Relaxed crystal structures

MnSiB (P21/m), relaxed in r2SCAN:
{"group": "P2_1/m", "cell": {"a": 4.028, "b": 2.861, "c": 5.205, "beta": 100.77}, "sites": [["Mn", "2e", 0.1711, 0.25, 0.1847], ["Si", "2e", 0.7382, 0.25, 0.4508], ["B", "2e", 0.6345, 0.25, 0.0437]]}

NbMnSi (P-62m), relaxed in revTPSS:
{"group": "P-62m", "cell": {"a": 6.392, "c": 3.479}, "sites": [["Nb", "3f", 0.4111, 0, 0], ["Mn", "3g", 0.7539, 0, 0.5], ["Si", "1a", 0, 0, 0], ["Si", "2d", "1/3", "2/3", 0.5]]}

TiCrMn (Amm2), relaxed in r2SCAN:
{"group": "Amm2", "cell": {"a": 7.786, "b": 4.933, "c": 8.542}, "sites": [["Ti", "4c", 0.1836, 0, 0], ["Ti", "4c", 0.313, 0, 0.3213], ["Cr", "4c", 0.2502, 0, 0.6613], ["Cr", "4d", 0, 0.2443, 0.2496], ["Mn", "2a", 0, 0, 0.4902], ["Mn", "2b", 0.5, 0, 0.8359], ["Mn", "4e", 0.5, 0.2466, 0.0755]]}
